Relaxed crystal structures

Zn15SnTa8N24 (P1), relaxed in r2SCANh:
{"group": "P1", "cell": {"a": 7.883, "b": 9.872, "c": 7.912, "alpha": 89.97, "beta": 93.83, "gamma": 91.02}, "sites": [["Sn", "1a", 0.1854, 0.6938, 0.826], ["Zn", "1a", 0.0811, 0.3263, 0.4194], ["Zn", "1a", 0.1783, 0.3336, 0.8298], ["Zn", "1a", 0.0776, 0.6697, 0.4082], ["Zn", "1a", 0.919, 0.1737, 0.0774], ["Zn", "1a", 0.8112, 0.8335, 0.6637], ["Zn", "1a", 0.9077, 0.8359, 0.0885], ["Zn", "1a", 0.8298, 0.1747, 0.6715], ["Zn", "1a", 0.6684, 0.6721, 0.3304], ["Zn", "1a", 0.5839, 0.3258, 0.9197], ["Zn", "1a", 0.6747, 0.3235, 0.3301], ["Zn", "1a", 0.5925, 0.6709, 0.9217], ["Zn", "1a", 0.4156, 0.1675, 0.581], ["Zn", "1a", 0.33, 0.8294, 0.1718], ["Zn", "1a", 0.4133, 0.8305, 0.5749], ["Zn", "1a", 0.3281, 0.1696, 0.1675], ["Ta", "1a", 0.0741, 0.0006, 0.4072], ["Ta", "1a", 0.1444, 0.0079, 0.8298], ["Ta", "1a", 0.8342, 0.5022, 0.6593], ["Ta", "1a", 0.9129, 0.5002, 0.0791], ["Ta", "1a", 0.5712, -0.0006, 0.9101], ["Ta", "1a", 0.6544, 0.0028, 0.3306], ["Ta", "1a", 0.3374, 0.4922, 0.1691], ["Ta", "1a", 0.4214, 0.4916, 0.5771], ["N", "1a", 0.2442, -0.0009, 0.6008], ["N", "1a", 0.8478, 0.0046, 0.5025], ["N", "1a", 0.1013, 0.1595, 0.2732], ["N", "1a", -0.0287, 0.8809, 0.8597], ["N", "1a", 0.1013, 0.8415, 0.2724], ["N", "1a", 0.0275, 0.1749, 0.8524], ["N", "1a", 0.0128, 0.5082, 0.8517], ["N", "1a", 0.6104, 0.4998, 0.7585], ["N", "1a", 0.856, 0.663, 0.5276], ["N", "1a", 0.7771, 0.3408, 0.1032], ["N", "1a", 0.8565, 0.3435, 0.5256], ["N", "1a", 0.7805, 0.6579, 0.1089], ["N", "1a", 0.7438, 0.0051, 0.1044], ["N", "1a", 0.3429, 0.0002, 0.0046], ["N", "1a", 0.6013, 0.1573, 0.7744], ["N", "1a", 0.5241, 0.8392, 0.354], ["N", "1a", 0.5873, 0.8393, 0.7755], ["N", "1a", 0.5195, 0.159, 0.3552], ["N", "1a", 0.5181, 0.49, 0.3553], ["N", "1a", 0.1032, 0.497, 0.2526], ["N", "1a", 0.3758, 0.6518, 0.0435], ["N", "1a", 0.2774, 0.3372, 0.6011], ["N", "1a", 0.3593, 0.3401, 0.0255], ["N", "1a", 0.2849, 0.6481, 0.5754]]}

Zn15SnTa8N24 (P1), relaxed in HSEsol:
{"group": "P1", "cell": {"a": 7.841, "b": 9.818, "c": 7.874, "alpha": 89.96, "beta": 93.91, "gamma": 91.02}, "sites": [["Sn", "1a", 0.1857, 0.695, 0.8254], ["Zn", "1a", 0.0812, 0.3267, 0.4191], ["Zn", "1a", 0.178, 0.3342, 0.8298], ["Zn", "1a", 0.0773, 0.6697, 0.4077], ["Zn", "1a", 0.919, 0.1735, 0.0772], ["Zn", "1a", 0.8108, 0.8336, 0.6632], ["Zn", "1a", 0.9073, 0.8359, 0.0889], ["Zn", "1a", 0.83, 0.1746, 0.6714], ["Zn", "1a", 0.6678, 0.6719, 0.3304], ["Zn", "1a", 0.5839, 0.3261, 0.9195], ["Zn", "1a", 0.6749, 0.3237, 0.33], ["Zn", "1a", 0.5921, 0.6709, 0.9216], ["Zn", "1a", 0.4154, 0.1676, 0.581], ["Zn", "1a", 0.3301, 0.8299, 0.1716], ["Zn", "1a", 0.4129, 0.8309, 0.5746], ["Zn", "1a", 0.3282, 0.1699, 0.1672], ["Ta", "1a", 0.0742, 0.0007, 0.407], ["Ta", "1a", 0.1445, 0.0075, 0.8296], ["Ta", "1a", 0.8346, 0.5024, 0.6593], ["Ta", "1a", 0.9128, 0.5005, 0.0787], ["Ta", "1a", 0.5713, -0.0006, 0.9099], ["Ta", "1a", 0.6545, 0.003, 0.3305], ["Ta", "1a", 0.3372, 0.4926, 0.1693], ["Ta", "1a", 0.4216, 0.4917, 0.5773], ["N", "1a", 0.2448, -0.001, 0.6008], ["N", "1a", 0.848, 0.0048, 0.5031], ["N", "1a", 0.1016, 0.1598, 0.273], ["N", "1a", -0.0285, 0.8796, 0.8598], ["N", "1a", 0.1015, 0.8415, 0.2722], ["N", "1a", 0.0278, 0.1749, 0.8525], ["N", "1a", 0.0139, 0.5095, 0.8516], ["N", "1a", 0.6109, 0.5001, 0.7592], ["N", "1a", 0.8562, 0.6634, 0.5273], ["N", "1a", 0.7771, 0.3406, 0.1031], ["N", "1a", 0.8568, 0.3435, 0.5257], ["N", "1a", 0.78, 0.6581, 0.1092], ["N", "1a", 0.7444, 0.0053, 0.1044], ["N", "1a", 0.343, 0.0002, 0.0048], ["N", "1a", 0.6014, 0.1575, 0.7742], ["N", "1a", 0.5241, 0.8393, 0.3541], ["N", "1a", 0.5873, 0.8391, 0.7752], ["N", "1a", 0.5194, 0.1593, 0.3552], ["N", "1a", 0.5186, 0.49, 0.3554], ["N", "1a", 0.1029, 0.497, 0.2528], ["N", "1a", 0.3754, 0.6524, 0.0435], ["N", "1a", 0.2773, 0.3372, 0.6012], ["N", "1a", 0.3594, 0.3404, 0.0253], ["N", "1a", 0.2848, 0.6483, 0.5746]]}

Zn16Ta7SbN24 (Pm), relaxed in r2SCANh:
{"group": "Pm", "cell": {"a": 7.852, "b": 9.816, "c": 7.858, "beta": 93.72}, "sites": [["Zn", "2c", 0, 0.1702, 0], ["Zn", "2c", 0.0881, 0.1722, 0.4106], ["Zn", "2c", 0.2522, 0.3266, 0.7489], ["Zn", "2c", 0.3383, 0.3279, 0.1609], ["Zn", "2c", 0.4997, 0.1719, 0.4982], ["Zn", "2c", 0.5886, 0.1717, 0.9105], ["Zn", "2c", 0.7501, 0.3285, 0.248], ["Zn", "2c", 0.8374, 0.3268, 0.6592], ["Ta", "1a", 0.2494, 0, 0.7395], ["Ta", "1a", 0.3294, 0, 0.1602], ["Ta", "1a", 0.7495, 0, 0.24], ["Ta", "1a", 0.8287, 0, 0.6597], ["Ta", "1b", 0.0797, 0.5, 0.412], ["Ta", "1b", 0.5011, 0.5, 0.4907], ["Ta", "1b", 0.5798, 0.5, 0.91], ["Sb", "1b", 0.0032, 0.5, 0.9841], ["N", "1a", 0.0216, 0, 0.8349], ["N", "1a", 0.4246, 0, 0.9325], ["N", "1a", 0.5221, 0, 0.3355], ["N", "1a", 0.9251, 0, 0.4327], ["N", "1b", 0.1762, 0.5, 0.1835], ["N", "1b", 0.2735, 0.5, 0.5858], ["N", "1b", 0.6768, 0.5, 0.6842], ["N", "1b", 0.774, 0.5, 0.0868], ["N", "2c", 0.0239, 0.3339, 0.8501], ["N", "2c", 0.194, 0.1591, 0.1845], ["N", "2c", 0.2734, 0.1588, 0.6035], ["N", "2c", 0.4446, 0.3408, 0.9347], ["N", "2c", 0.5232, 0.3413, 0.3544], ["N", "2c", 0.6925, 0.1588, 0.6831], ["N", "2c", 0.7727, 0.1592, 0.1046], ["N", "2c", 0.9434, 0.3412, 0.433]]}

HgZn15Ta8N24 (P1), relaxed in r2SCANh:
{"group": "P1", "cell": {"a": 7.892, "b": 9.842, "c": 7.891, "alpha": 90.11, "beta": 93.64, "gamma": 90.07}, "sites": [["Hg", "1a", 0.1788, 0.6773, 0.832], ["Zn", "1a", 0.0805, 0.3275, 0.4197], ["Zn", "1a", 0.1714, 0.3274, 0.831], ["Zn", "1a", 0.0769, 0.6721, 0.4106], ["Zn", "1a", 0.9189, 0.172, 0.0803], ["Zn", "1a", 0.8245, 0.8292, 0.6639], ["Zn", "1a", 0.916, 0.8306, 0.0834], ["Zn", "1a", 0.8305, 0.1723, 0.6701], ["Zn", "1a", 0.6706, 0.6708, 0.3299], ["Zn", "1a", 0.5817, 0.3273, 0.9199], ["Zn", "1a", 0.6703, 0.3241, 0.3313], ["Zn", "1a", 0.5907, 0.6723, 0.9205], ["Zn", "1a", 0.4182, 0.1716, 0.5808], ["Zn", "1a", 0.3338, 0.8315, 0.175], ["Zn", "1a", 0.4217, 0.8312, 0.5774], ["Zn", "1a", 0.3301, 0.1717, 0.1688], ["Ta", "1a", 0.0798, 0.0008, 0.4089], ["Ta", "1a", 0.1581, 0.0037, 0.8294], ["Ta", "1a", 0.8278, 0.4981, 0.6579], ["Ta", "1a", 0.9106, 0.4964, 0.0811], ["Ta", "1a", 0.5782, 0.0001, 0.9096], ["Ta", "1a", 0.6608, 0.0017, 0.3295], ["Ta", "1a", 0.3353, 0.4965, 0.166], ["Ta", "1a", 0.4126, 0.4972, 0.5794], ["N", "1a", 0.2536, 0.0002, 0.6017], ["N", "1a", 0.853, 0.0018, 0.5038], ["N", "1a", 0.1034, 0.1594, 0.2737], ["N", "1a", 0.007, 0.8553, 0.8543], ["N", "1a", 0.1038, 0.8429, 0.2717], ["N", "1a", 0.0244, 0.162, 0.8538], ["N", "1a", -0.0046, 0.486, 0.8522], ["N", "1a", 0.6024, 0.5001, 0.7565], ["N", "1a", 0.8554, 0.6589, 0.5247], ["N", "1a", 0.7731, 0.339, 0.106], ["N", "1a", 0.8533, 0.3393, 0.5235], ["N", "1a", 0.7803, 0.6582, 0.1053], ["N", "1a", 0.7526, 0.0017, 0.1015], ["N", "1a", 0.3508, 0.0001, 0.0047], ["N", "1a", 0.6031, 0.1585, 0.7741], ["N", "1a", 0.5299, 0.8414, 0.354], ["N", "1a", 0.6006, 0.8407, 0.7742], ["N", "1a", 0.5219, 0.158, 0.3543], ["N", "1a", 0.5114, 0.493, 0.3562], ["N", "1a", 0.1047, 0.4977, 0.2535], ["N", "1a", 0.3773, 0.6592, 0.046], ["N", "1a", 0.2734, 0.3402, 0.6034], ["N", "1a", 0.3555, 0.3407, 0.0245], ["N", "1a", 0.2827, 0.6599, 0.5766]]}

PbZn15Ta8N24 (P1), relaxed in r2SCANh:
{"group": "P1", "cell": {"a": 7.912, "b": 9.901, "c": 7.918, "alpha": 90.06, "beta": 93.9, "gamma": 90.46}, "sites": [["Pb", "1a", 0.1755, 0.6829, 0.8252], ["Zn", "1a", 0.0808, 0.3272, 0.4196], ["Zn", "1a", 0.1749, 0.3325, 0.8305], ["Zn", "1a", 0.0776, 0.6709, 0.404], ["Zn", "1a", 0.9182, 0.1737, 0.0796], ["Zn", "1a", 0.8185, 0.8331, 0.6639], ["Zn", "1a", 0.912, 0.8359, 0.0848], ["Zn", "1a", 0.8293, 0.1746, 0.6712], ["Zn", "1a", 0.6724, 0.6712, 0.3294], ["Zn", "1a", 0.5814, 0.3271, 0.9201], ["Zn", "1a", 0.6729, 0.3205, 0.3313], ["Zn", "1a", 0.5931, 0.6721, 0.9237], ["Zn", "1a", 0.4164, 0.1712, 0.5804], ["Zn", "1a", 0.3346, 0.8313, 0.1778], ["Zn", "1a", 0.4226, 0.8314, 0.5735], ["Zn", "1a", 0.329, 0.1726, 0.1681], ["Ta", "1a", 0.0785, 0.0015, 0.408], ["Ta", "1a", 0.1518, 0.0137, 0.8294], ["Ta", "1a", 0.8262, 0.4978, 0.6566], ["Ta", "1a", 0.9098, 0.4953, 0.0814], ["Ta", "1a", 0.574, 0.0005, 0.9092], ["Ta", "1a", 0.6603, 0.0038, 0.3294], ["Ta", "1a", 0.3406, 0.4949, 0.1728], ["Ta", "1a", 0.4187, 0.4946, 0.5754], ["N", "1a", 0.2498, 0, 0.6023], ["N", "1a", 0.8527, 0.0044, 0.503], ["N", "1a", 0.103, 0.1596, 0.2736], ["N", "1a", -0.0072, 0.875, 0.8568], ["N", "1a", 0.1033, 0.8442, 0.2709], ["N", "1a", 0.0241, 0.1731, 0.8541], ["N", "1a", -0.0071, 0.4876, 0.8522], ["N", "1a", 0.6039, 0.5012, 0.7581], ["N", "1a", 0.8614, 0.6609, 0.5305], ["N", "1a", 0.7726, 0.3384, 0.1066], ["N", "1a", 0.8549, 0.34, 0.5238], ["N", "1a", 0.785, 0.6589, 0.1069], ["N", "1a", 0.7481, 0.0044, 0.1013], ["N", "1a", 0.3469, 0.0009, 0.0037], ["N", "1a", 0.6016, 0.1582, 0.7743], ["N", "1a", 0.5336, 0.8419, 0.354], ["N", "1a", 0.595, 0.8403, 0.7757], ["N", "1a", 0.5197, 0.157, 0.355], ["N", "1a", 0.5228, 0.4869, 0.3582], ["N", "1a", 0.1048, 0.4962, 0.2504], ["N", "1a", 0.3867, 0.6562, 0.0587], ["N", "1a", 0.2743, 0.3405, 0.6018], ["N", "1a", 0.3577, 0.3431, 0.0255], ["N", "1a", 0.2935, 0.6557, 0.5557]]}

PbZn15Ta8N24 (P1), relaxed in HSE06:
{"group": "P1", "cell": {"a": 7.939, "b": 9.952, "c": 7.942, "alpha": 90.05, "beta": 94.04, "gamma": 90.41}, "sites": [["Pb", "1a", 0.1735, 0.6818, 0.8243], ["Zn", "1a", 0.0805, 0.3267, 0.4196], ["Zn", "1a", 0.1745, 0.3319, 0.8302], ["Zn", "1a", 0.0776, 0.6706, 0.4042], ["Zn", "1a", 0.9182, 0.1735, 0.0793], ["Zn", "1a", 0.8189, 0.8328, 0.6641], ["Zn", "1a", 0.9121, 0.8353, 0.0845], ["Zn", "1a", 0.829, 0.1743, 0.6712], ["Zn", "1a", 0.6722, 0.671, 0.329], ["Zn", "1a", 0.5811, 0.3266, 0.9202], ["Zn", "1a", 0.6724, 0.3205, 0.331], ["Zn", "1a", 0.5923, 0.6718, 0.9234], ["Zn", "1a", 0.4164, 0.171, 0.58], ["Zn", "1a", 0.3342, 0.8307, 0.1774], ["Zn", "1a", 0.4228, 0.8308, 0.5735], ["Zn", "1a", 0.3288, 0.1724, 0.1682], ["Ta", "1a", 0.0781, 0.0011, 0.4079], ["Ta", "1a", 0.1521, 0.0132, 0.8291], ["Ta", "1a", 0.8258, 0.4973, 0.6565], ["Ta", "1a", 0.9095, 0.495, 0.0812], ["Ta", "1a", 0.5739, 0.0001, 0.909], ["Ta", "1a", 0.66, 0.0032, 0.329], ["Ta", "1a", 0.3399, 0.495, 0.1717], ["Ta", "1a", 0.4184, 0.4943, 0.5747], ["N", "1a", 0.2484, -0.0002, 0.6025], ["N", "1a", 0.8528, 0.0038, 0.5014], ["N", "1a", 0.1031, 0.1586, 0.2743], ["N", "1a", -0.0054, 0.8748, 0.857], ["N", "1a", 0.1033, 0.8444, 0.2718], ["N", "1a", 0.0249, 0.172, 0.8541], ["N", "1a", -0.0088, 0.487, 0.8526], ["N", "1a", 0.604, 0.5007, 0.7563], ["N", "1a", 0.8616, 0.6598, 0.5315], ["N", "1a", 0.7733, 0.3386, 0.1068], ["N", "1a", 0.8547, 0.3402, 0.5243], ["N", "1a", 0.7853, 0.6579, 0.1066], ["N", "1a", 0.7469, 0.0038, 0.1016], ["N", "1a", 0.3475, 0.0007, 0.0023], ["N", "1a", 0.6016, 0.1573, 0.775], ["N", "1a", 0.5339, 0.8419, 0.3538], ["N", "1a", 0.5955, 0.8407, 0.7763], ["N", "1a", 0.5207, 0.1561, 0.355], ["N", "1a", 0.5207, 0.4868, 0.3576], ["N", "1a", 0.1051, 0.496, 0.249], ["N", "1a", 0.385, 0.6555, 0.0572], ["N", "1a", 0.275, 0.3409, 0.6018], ["N", "1a", 0.3576, 0.3433, 0.026], ["N", "1a", 0.2939, 0.655, 0.5572]]}

Zn15SnTa8N24 (P1), relaxed in HSE06:
{"group": "P1", "cell": {"a": 7.911, "b": 9.926, "c": 7.936, "alpha": 89.97, "beta": 93.95, "gamma": 90.97}, "sites": [["Sn", "1a", 0.1837, 0.6924, 0.8255], ["Zn", "1a", 0.0807, 0.3264, 0.4196], ["Zn", "1a", 0.1778, 0.3335, 0.8297], ["Zn", "1a", 0.0774, 0.67, 0.4082], ["Zn", "1a", 0.9189, 0.174, 0.0777], ["Zn", "1a", 0.8125, 0.8336, 0.6643], ["Zn", "1a", 0.9083, 0.8357, 0.0878], ["Zn", "1a", 0.8293, 0.1749, 0.6717], ["Zn", "1a", 0.6686, 0.6721, 0.3301], ["Zn", "1a", 0.5833, 0.326, 0.92], ["Zn", "1a", 0.6743, 0.3236, 0.3301], ["Zn", "1a", 0.5917, 0.6712, 0.922], ["Zn", "1a", 0.4157, 0.1681, 0.5807], ["Zn", "1a", 0.3299, 0.8295, 0.1725], ["Zn", "1a", 0.4143, 0.8301, 0.5752], ["Zn", "1a", 0.328, 0.1701, 0.1679], ["Ta", "1a", 0.0743, 0.0007, 0.4075], ["Ta", "1a", 0.1453, 0.0091, 0.8297], ["Ta", "1a", 0.8331, 0.5018, 0.6592], ["Ta", "1a", 0.9125, 0.5001, 0.0791], ["Ta", "1a", 0.571, -0.0005, 0.91], ["Ta", "1a", 0.6549, 0.0027, 0.3301], ["Ta", "1a", 0.3371, 0.4929, 0.1691], ["Ta", "1a", 0.4209, 0.492, 0.5766], ["N", "1a", 0.2434, -0.0007, 0.6016], ["N", "1a", 0.8484, 0.0044, 0.5012], ["N", "1a", 0.1015, 0.1589, 0.2743], ["N", "1a", -0.0241, 0.8803, 0.8595], ["N", "1a", 0.1014, 0.8424, 0.2735], ["N", "1a", 0.0277, 0.1744, 0.8528], ["N", "1a", 0.0099, 0.5069, 0.852], ["N", "1a", 0.6098, 0.5, 0.7571], ["N", "1a", 0.8565, 0.6623, 0.5289], ["N", "1a", 0.7774, 0.3414, 0.1035], ["N", "1a", 0.8562, 0.3439, 0.5264], ["N", "1a", 0.7814, 0.6576, 0.1086], ["N", "1a", 0.7428, 0.0048, 0.1041], ["N", "1a", 0.3434, 0.0002, 0.0034], ["N", "1a", 0.6011, 0.1569, 0.7754], ["N", "1a", 0.5254, 0.8401, 0.3543], ["N", "1a", 0.5886, 0.8401, 0.7764], ["N", "1a", 0.5205, 0.1581, 0.3552], ["N", "1a", 0.5169, 0.4898, 0.3555], ["N", "1a", 0.1035, 0.4971, 0.2512], ["N", "1a", 0.3756, 0.6519, 0.0447], ["N", "1a", 0.2779, 0.3382, 0.6013], ["N", "1a", 0.359, 0.3411, 0.0264], ["N", "1a", 0.286, 0.6483, 0.5745]]}

Zn16Ta7NbN24 (Pm), relaxed in r2SCANh:
{"group": "Pm", "cell": {"a": 7.85, "b": 9.797, "c": 7.851, "beta": 93.84}, "sites": [["Zn", "2c", 0, 0.1721, 0], ["Zn", "2c", 0.0886, 0.1721, 0.4116], ["Zn", "2c", 0.2495, 0.3281, 0.7495], ["Zn", "2c", 0.3383, 0.3281, 0.1621], ["Zn", "2c", 0.5002, 0.1721, 0.5], ["Zn", "2c", 0.5888, 0.1721, 0.9115], ["Zn", "2c", 0.7502, 0.3283, 0.2498], ["Zn", "2c", 0.8382, 0.3283, 0.6617], ["Ta", "1a", 0.2499, 0, 0.7409], ["Ta", "1a", 0.3295, 0, 0.1614], ["Ta", "1a", 0.7498, 0, 0.2409], ["Ta", "1a", 0.8294, 0, 0.6613], ["Ta", "1b", 0.0794, 0.5, 0.4113], ["Ta", "1b", 0.5002, 0.5, 0.4909], ["Ta", "1b", 0.9995, 0.5, 0.9909], ["Nb", "1b", 0.5782, 0.5, 0.9115], ["N", "1a", 0.0226, 0, 0.8368], ["N", "1a", 0.4255, 0, 0.9341], ["N", "1a", 0.5226, 0, 0.3369], ["N", "1a", 0.9254, 0, 0.434], ["N", "1b", 0.1755, 0.5, 0.184], ["N", "1b", 0.2726, 0.5, 0.5871], ["N", "1b", 0.6759, 0.5, 0.6832], ["N", "1b", 0.7731, 0.5, 0.0876], ["N", "2c", 0.0235, 0.3406, 0.8553], ["N", "2c", 0.1938, 0.1593, 0.185], ["N", "2c", 0.2737, 0.1593, 0.6053], ["N", "2c", 0.4436, 0.3409, 0.9351], ["N", "2c", 0.5236, 0.3406, 0.3551], ["N", "2c", 0.6937, 0.1593, 0.6852], ["N", "2c", 0.7734, 0.1593, 0.1052], ["N", "2c", 0.9439, 0.3406, 0.4352]]}

CaZn15Ta8N24 (P1), relaxed in r2SCANh:
{"group": "P1", "cell": {"a": 7.893, "b": 9.888, "c": 7.884, "alpha": 90.01, "beta": 94.26, "gamma": 90.15}, "sites": [["Ca", "1a", 0.1619, 0.6765, 0.8176], ["Zn", "1a", 0.0803, 0.3269, 0.419], ["Zn", "1a", 0.1719, 0.3306, 0.8298], ["Zn", "1a", 0.0815, 0.6709, 0.408], ["Zn", "1a", 0.9179, 0.1733, 0.0796], ["Zn", "1a", 0.8241, 0.833, 0.6673], ["Zn", "1a", 0.9147, 0.833, 0.0828], ["Zn", "1a", 0.8292, 0.1735, 0.6698], ["Zn", "1a", 0.6743, 0.6717, 0.3318], ["Zn", "1a", 0.5802, 0.3266, 0.9192], ["Zn", "1a", 0.6696, 0.3233, 0.3306], ["Zn", "1a", 0.5855, 0.6716, 0.9217], ["Zn", "1a", 0.4167, 0.1721, 0.58], ["Zn", "1a", 0.333, 0.8288, 0.1719], ["Zn", "1a", 0.4236, 0.8305, 0.5747], ["Zn", "1a", 0.3292, 0.1728, 0.1686], ["Ta", "1a", 0.0795, 0.0006, 0.4084], ["Ta", "1a", 0.1559, 0.0111, 0.8302], ["Ta", "1a", 0.8266, 0.4965, 0.6585], ["Ta", "1a", 0.9079, 0.4957, 0.0822], ["Ta", "1a", 0.5771, 0.0004, 0.9091], ["Ta", "1a", 0.66, 0.0023, 0.3293], ["Ta", "1a", 0.336, 0.4975, 0.1649], ["Ta", "1a", 0.4165, 0.4965, 0.5748], ["N", "1a", 0.253, 0, 0.6028], ["N", "1a", 0.8534, 0.0025, 0.504], ["N", "1a", 0.1038, 0.159, 0.2739], ["N", "1a", 0.008, 0.8654, 0.8573], ["N", "1a", 0.1048, 0.8428, 0.2723], ["N", "1a", 0.0232, 0.1693, 0.8545], ["N", "1a", -0.0062, 0.4883, 0.8546], ["N", "1a", 0.6033, 0.5, 0.7572], ["N", "1a", 0.8654, 0.6601, 0.5342], ["N", "1a", 0.7719, 0.3383, 0.1067], ["N", "1a", 0.8545, 0.3395, 0.5232], ["N", "1a", 0.7807, 0.659, 0.1059], ["N", "1a", 0.7522, 0.0029, 0.1024], ["N", "1a", 0.3514, 0.0012, 0.0052], ["N", "1a", 0.6029, 0.1584, 0.774], ["N", "1a", 0.5316, 0.8408, 0.3525], ["N", "1a", 0.6, 0.8405, 0.7758], ["N", "1a", 0.5215, 0.1577, 0.3552], ["N", "1a", 0.5178, 0.494, 0.3535], ["N", "1a", 0.1048, 0.4972, 0.2524], ["N", "1a", 0.3681, 0.6568, 0.0395], ["N", "1a", 0.2742, 0.3415, 0.6023], ["N", "1a", 0.3563, 0.3417, 0.0245], ["N", "1a", 0.2909, 0.6578, 0.5727]]}

CdZn15Ta8N24 (P1), relaxed in r2SCANh:
{"group": "P1", "cell": {"a": 7.884, "b": 9.842, "c": 7.883, "alpha": 90.06, "beta": 93.8, "gamma": 90.06}, "sites": [["Cd", "1a", 0.1709, 0.6735, 0.8292], ["Zn", "1a", 0.0807, 0.3275, 0.4193], ["Zn", "1a", 0.1712, 0.3277, 0.8305], ["Zn", "1a", 0.0792, 0.6719, 0.4119], ["Zn", "1a", 0.9188, 0.1722, 0.0801], ["Zn", "1a", 0.8259, 0.8299, 0.6657], ["Zn", "1a", 0.9165, 0.8308, 0.0826], ["Zn", "1a", 0.8303, 0.1725, 0.6696], ["Zn", "1a", 0.6713, 0.6715, 0.3304], ["Zn", "1a", 0.5812, 0.3273, 0.9193], ["Zn", "1a", 0.6699, 0.3248, 0.3309], ["Zn", "1a", 0.5875, 0.6722, 0.9205], ["Zn", "1a", 0.4181, 0.1718, 0.5804], ["Zn", "1a", 0.3332, 0.8301, 0.1729], ["Zn", "1a", 0.4217, 0.8303, 0.5775], ["Zn", "1a", 0.3301, 0.172, 0.1686], ["Ta", "1a", 0.08, 0.0006, 0.4089], ["Ta", "1a", 0.1581, 0.0046, 0.8295], ["Ta", "1a", 0.8281, 0.4982, 0.6581], ["Ta", "1a", 0.9099, 0.4969, 0.0814], ["Ta", "1a", 0.5784, 0.0002, 0.9094], ["Ta", "1a", 0.6606, 0.0015, 0.3295], ["Ta", "1a", 0.3347, 0.4975, 0.1644], ["Ta", "1a", 0.4131, 0.4977, 0.5783], ["N", "1a", 0.2541, 0.0003, 0.6019], ["N", "1a", 0.8532, 0.0016, 0.5041], ["N", "1a", 0.1037, 0.1593, 0.2737], ["N", "1a", 0.0114, 0.8544, 0.8548], ["N", "1a", 0.1043, 0.8424, 0.2722], ["N", "1a", 0.0239, 0.163, 0.8539], ["N", "1a", -0.0025, 0.4895, 0.8529], ["N", "1a", 0.6029, 0.5, 0.7563], ["N", "1a", 0.857, 0.6593, 0.5261], ["N", "1a", 0.773, 0.3392, 0.1057], ["N", "1a", 0.8538, 0.3398, 0.5234], ["N", "1a", 0.7793, 0.6586, 0.1051], ["N", "1a", 0.7532, 0.0017, 0.1019], ["N", "1a", 0.3514, 0.0003, 0.0048], ["N", "1a", 0.6033, 0.1587, 0.7739], ["N", "1a", 0.5292, 0.8412, 0.3536], ["N", "1a", 0.6014, 0.8407, 0.7745], ["N", "1a", 0.5224, 0.1583, 0.3543], ["N", "1a", 0.5119, 0.495, 0.3547], ["N", "1a", 0.1045, 0.4982, 0.2537], ["N", "1a", 0.3706, 0.6587, 0.0399], ["N", "1a", 0.2738, 0.3406, 0.6032], ["N", "1a", 0.3555, 0.341, 0.0242], ["N", "1a", 0.2831, 0.6593, 0.5823]]}

Zn15BeTa8N24 (P1), relaxed in r2SCANh:
{"group": "P1", "cell": {"a": 7.819, "b": 9.775, "c": 7.794, "alpha": 90.01, "beta": 93.92, "gamma": 89.65}, "sites": [["Be", "1a", 0.1837, 0.6859, 0.8297], ["Zn", "1a", 0.0801, 0.3283, 0.4177], ["Zn", "1a", 0.1648, 0.328, 0.8304], ["Zn", "1a", 0.0824, 0.6725, 0.4277], ["Zn", "1a", 0.9182, 0.1718, 0.0808], ["Zn", "1a", 0.8391, 0.8242, 0.6729], ["Zn", "1a", 0.9243, 0.8229, 0.0761], ["Zn", "1a", 0.831, 0.1713, 0.6678], ["Zn", "1a", 0.6679, 0.6721, 0.3301], ["Zn", "1a", 0.5793, 0.3286, 0.9185], ["Zn", "1a", 0.6663, 0.3308, 0.3304], ["Zn", "1a", 0.5734, 0.6721, 0.9163], ["Zn", "1a", 0.4198, 0.1733, 0.5803], ["Zn", "1a", 0.329, 0.8257, 0.1642], ["Zn", "1a", 0.418, 0.8259, 0.5824], ["Zn", "1a", 0.3313, 0.1729, 0.1691], ["Ta", "1a", 0.0813, -0.0008, 0.4098], ["Ta", "1a", 0.1633, -0.0042, 0.8306], ["Ta", "1a", 0.8309, 0.5, 0.6615], ["Ta", "1a", 0.9085, 0.5013, 0.0796], ["Ta", "1a", 0.5839, -0.0004, 0.9096], ["Ta", "1a", 0.6601, -0.002, 0.3308], ["Ta", "1a", 0.3246, 0.5047, 0.1522], ["Ta", "1a", 0.4039, 0.5037, 0.5816], ["N", "1a", 0.259, 0.0004, 0.6033], ["N", "1a", 0.8541, -0.0025, 0.5077], ["N", "1a", 0.1047, 0.159, 0.274], ["N", "1a", 0.0445, 0.8252, 0.8515], ["N", "1a", 0.1051, 0.8383, 0.2757], ["N", "1a", 0.0245, 0.1545, 0.8542], ["N", "1a", 0.0077, 0.5025, 0.8543], ["N", "1a", 0.6001, 0.4995, 0.7538], ["N", "1a", 0.8523, 0.6582, 0.5228], ["N", "1a", 0.7736, 0.3413, 0.1037], ["N", "1a", 0.8538, 0.3404, 0.5241], ["N", "1a", 0.7694, 0.6604, 0.1006], ["N", "1a", 0.7604, -0.0026, 0.1038], ["N", "1a", 0.3565, 0, 0.0064], ["N", "1a", 0.6051, 0.1599, 0.7743], ["N", "1a", 0.5207, 0.8402, 0.3534], ["N", "1a", 0.6089, 0.8403, 0.773], ["N", "1a", 0.5265, 0.1599, 0.3534], ["N", "1a", 0.4978, 0.5064, 0.3499], ["N", "1a", 0.1025, 0.502, 0.2579], ["N", "1a", 0.3344, 0.6616, 0.003], ["N", "1a", 0.2741, 0.3419, 0.6045], ["N", "1a", 0.3518, 0.3414, 0.0243], ["N", "1a", 0.2657, 0.6614, 0.6296]]}
